Relaxed surfaces of Zn3WO6 (I-42m)

Miller indices refer to the conventional cell with roughly a = 4.6 Å, c = 21.4 Å. A slab's termination, or an adsorbate's site, needn't be the most stable one. Unless it was free, the lattice is the bulk crystal's, which may come from another functional.

A (104) slab (72 O, 12 W and 36 Zn atoms), relaxed in r2SCAN+rVV10 with the first 44 atoms held:
120
Lattice="4.6352 0 0 0 28.3578 0 0 0 24.8972" pbc="T T F"
O 1.02 18.461 10.417
O 3.261 7.82 10.513
O 0.943 1.813 10.877
W 0 3.438 11.036
O 3.338 19.53 10.973
O 3.615 5.169 11.183
O 1.375 15.71 11.204
Zn 0 0.146 11.253
Zn 0 14.325 11.253
O 1.148 12.727 11.419
O 1.17 26.921 11.403
Zn 0 11.148 11.572
Zn 0 25.327 11.572
O 1.148 9.569 11.724
O 1.17 23.734 11.741
O 1.375 6.587 11.94
Zn 0 7.972 11.89
Zn 0 22.151 11.89
O 3.615 17.127 11.96
W 0 18.858 12.108
O 3.338 2.767 12.17
O 0.943 20.484 12.266
O 3.261 14.476 12.631
O 1.02 3.835 12.727
W 2.318 16.102 12.789
O 1.298 17.833 12.937
O 3.692 0.015 12.957
Zn 2.318 12.809 13.007
Zn 2.318 26.988 13.007
O 3.488 11.227 13.156
O 3.465 25.391 13.173
Zn 2.318 9.633 13.325
Zn 2.318 23.812 13.325
O 3.488 8.039 13.495
O 3.465 22.233 13.478
Zn 2.318 6.457 13.644
Zn 2.318 20.636 13.644
O 1.298 1.433 13.714
O 3.692 19.251 13.693
W 2.318 3.164 13.862
O 1.02 15.431 13.924
O 3.261 4.79 14.02
O 0.943 27.14 14.384
O 3.338 16.499 14.48
O 3.923 7.858 6.447
O 3.991 22.284 7.105
O 0.691 5.507 7.179
O 1.362 18.636 7.746
W 4.572 7.029 7.804
O 1.195 1.973 7.93
Zn 0.684 3.803 8.062
O 1.041 15.518 8.101
Zn 0.234 17.188 8.214
Zn 0.305 0.354 8.312
O 1.029 12.168 8.334
Zn 0.27 13.859 8.34
O 1.02 26.957 8.293
O 0.792 8.84 8.395
O 3.102 6.227 8.538
Zn 0.066 10.575 8.506
O 3.699 20.1 8.509
Zn 0.22 25.31 8.612
W 4.575 21.856 8.657
O 0.942 23.562 8.758
O 3.237 17.419 9.117
O 1.427 20.916 9.145
W 2.31 19.086 9.205
Zn 2.396 1.818 9.44
O 3.771 3.201 9.414
Zn 2.387 15.692 9.493
O 3.464 0.191 9.643
O 0.825 6.793 9.564
O 3.461 14.055 9.653
Zn 2.33 26.95 9.747
Zn 2.318 12.452 9.792
Zn 2.062 9.292 9.941
O 3.374 10.791 9.941
O 3.433 25.336 9.965
O 1.365 4.388 10.092
Zn 2.285 23.738 10.13
O 3.614 22.33 10.178
W 2.32 6.208 10.396
W 0.002 0.395 14.501
O 1.296 12.63 14.719
O 3.683 2.214 14.805
Zn 4.602 11.223 14.767
O 1.115 9.624 14.932
O 1.056 24.169 14.956
Zn 4.38 25.669 14.956
Zn 0.001 22.509 15.105
Zn 0.012 8.011 15.15
O 1.143 20.905 15.244
O 1.147 6.411 15.254
O 3.142 28.167 15.333
Zn 0.07 19.268 15.404
O 1.453 3.401 15.483
Zn 0.078 4.785 15.457
W 4.628 15.874 15.692
O 3.744 14.044 15.752
O 0.919 17.541 15.78
O 3.26 11.399 16.139
W 2.257 13.104 16.24
Zn 2.538 9.651 16.285
O 0.784 0.375 16.359
O 1.381 14.861 16.388
Zn 2.384 24.386 16.391
O 3.11 26.121 16.503
Zn 2.623 6.248 16.585
O 3.338 8.003 16.604
Zn 2.587 21.101 16.557
O 3.347 22.793 16.563
Zn 2.551 17.772 16.683
Zn 3.001 2.799 16.835
O 3.358 19.442 16.797
O 3.512 4.629 16.967
W 2.254 27.932 17.093
O 3.68 16.325 17.151
O 3.008 1.096 17.718
O 1.673 12.677 17.792
O 1.606 27.102 18.45

A (104) slab (108 O, 18 W and 54 Zn atoms), relaxed in r2SCAN+rVV10 with the first 66 atoms held:
180
Lattice="4.6352 0 0 0 28.3578 0 0 0 30.158" pbc="T T F"
W 0 18.858 12.108
O 3.338 2.767 12.17
O 0.943 20.484 12.266
O 3.261 14.476 12.631
O 1.02 3.835 12.727
W 2.318 16.102 12.789
O 1.298 17.833 12.937
O 3.692 0.015 12.957
Zn 2.318 12.809 13.007
Zn 2.318 26.988 13.007
O 3.488 11.227 13.156
O 3.465 25.391 13.173
Zn 2.318 9.633 13.325
Zn 2.318 23.812 13.325
O 3.488 8.039 13.495
O 3.465 22.233 13.478
Zn 2.318 6.457 13.644
Zn 2.318 20.636 13.644
O 1.298 1.433 13.714
O 3.692 19.251 13.693
W 2.318 3.164 13.862
O 1.02 15.431 13.924
O 3.261 4.79 14.02
O 0.943 27.14 14.384
W 0 0.408 14.543
O 3.338 16.499 14.48
O 3.615 2.139 14.69
O 1.375 12.679 14.711
Zn 0 11.294 14.761
Zn 0 25.473 14.761
O 1.148 9.697 14.927
O 1.17 23.89 14.91
Zn 0 8.118 15.079
Zn 0 22.297 15.079
O 1.148 6.539 15.231
O 1.17 20.703 15.248
O 1.375 3.557 15.447
Zn 0 4.941 15.397
Zn 0 19.12 15.397
O 3.615 14.097 15.468
W 0 15.828 15.615
O 3.338 28.094 15.678
O 0.943 17.453 15.774
O 3.261 11.446 16.138
O 1.02 0.805 16.234
W 2.318 13.071 16.296
O 1.298 14.802 16.444
Zn 2.318 9.779 16.514
Zn 2.318 23.958 16.514
O 3.692 25.343 16.465
O 3.488 8.196 16.663
O 3.465 22.36 16.68
Zn 2.318 6.603 16.833
Zn 2.318 20.781 16.833
O 3.488 5.009 17.002
O 3.465 19.202 16.985
Zn 2.318 3.426 17.151
O 3.692 16.22 17.201
Zn 2.318 17.605 17.151
O 1.298 26.761 17.221
W 2.318 0.134 17.369
O 1.02 12.4 17.431
O 3.261 1.759 17.527
O 0.943 24.109 17.892
O 3.338 13.469 17.988
W 0 25.735 18.05
O 3.865 7.845 6.529
O 3.992 22.294 7.119
O 0.684 5.519 7.242
O 1.393 18.631 7.711
O 1.216 1.979 7.929
W 4.551 7.027 7.876
Zn 0.688 3.806 8.096
O 1.031 15.519 8.124
Zn 0.248 17.202 8.216
Zn 0.323 0.368 8.312
O 0.998 12.174 8.32
O 1.034 26.964 8.281
O 0.774 8.842 8.405
Zn 0.242 13.865 8.354
Zn 0.041 10.575 8.467
O 3.732 20.104 8.523
O 3.089 6.248 8.636
Zn 0.222 25.334 8.631
W 4.598 21.889 8.668
O 0.95 23.581 8.781
O 3.245 17.416 9.12
O 1.453 20.935 9.1
W 2.332 19.097 9.169
Zn 2.419 1.83 9.435
O 3.786 3.212 9.417
Zn 2.397 15.682 9.497
O 3.487 0.198 9.642
O 0.801 6.834 9.661
O 3.444 14.034 9.682
Zn 2.352 26.967 9.724
Zn 2.272 12.437 9.797
Zn 2.014 9.269 9.933
O 3.326 10.771 9.888
O 3.437 25.342 9.978
O 1.38 4.391 10.108
O 3.614 22.333 10.187
Zn 2.285 23.754 10.175
O 1.045 18.536 10.387
W 2.286 6.186 10.494
O 3.154 7.838 10.647
O 0.953 1.813 10.867
O 3.348 19.505 10.99
W 0.007 3.419 11.056
O 3.661 5.174 11.203
O 1.374 15.673 11.215
Zn 0.013 0.143 11.267
Zn 0.013 14.26 11.285
O 1.106 12.628 11.436
O 1.201 26.937 11.377
Zn 4.527 11.063 11.496
Zn 0 25.375 11.597
O 1.11 9.542 11.709
O 1.132 23.75 11.766
Zn 4.632 7.961 11.904
Zn 4.625 22.144 11.899
O 3.625 17.11 11.966
O 1.322 6.488 12.059
O 1.322 9.748 18.099
O 3.625 27.483 18.192
Zn 4.632 8.274 18.254
Zn 4.625 22.449 18.259
O 1.11 6.694 18.449
O 1.132 20.843 18.392
Zn 0 19.218 18.561
O 1.106 3.608 18.722
Zn 4.527 5.172 18.662
O 1.201 17.657 18.781
O 1.374 0.563 18.943
Zn 0.013 1.976 18.873
Zn 0.013 16.092 18.891
O 3.661 11.061 18.955
W 0.007 12.817 19.102
O 3.348 25.089 19.168
O 0.953 14.423 19.291
O 3.154 8.398 19.511
W 2.286 10.05 19.664
O 1.045 26.057 19.771
O 1.38 11.845 20.05
Zn 2.285 20.839 19.983
O 3.614 22.26 19.971
Zn 2.014 6.967 20.225
O 3.437 19.251 20.18
O 3.326 5.465 20.27
Zn 2.272 3.799 20.361
Zn 2.352 17.627 20.434
O 3.444 2.201 20.476
O 0.801 9.401 20.497
O 3.487 16.038 20.516
Zn 2.397 0.554 20.661
O 3.786 13.023 20.741
Zn 2.419 14.406 20.723
W 2.332 25.497 20.989
O 3.245 27.177 21.038
O 1.453 23.658 21.058
O 0.95 21.012 21.377
O 3.089 9.988 21.522
Zn 0.222 19.26 21.527
W 4.598 22.704 21.49
O 3.732 24.489 21.635
Zn 0.041 5.661 21.691
Zn 0.242 2.371 21.804
O 0.998 4.062 21.838
O 0.774 7.393 21.753
Zn 0.323 15.867 21.846
O 1.034 17.629 21.877
Zn 0.248 27.392 21.942
O 1.031 0.717 22.034
Zn 0.688 12.429 22.062
O 1.216 14.256 22.229
W 4.551 9.208 22.282
O 1.393 25.963 22.447
O 0.684 10.716 22.916
O 3.992 22.3 23.039
O 3.865 8.391 23.629
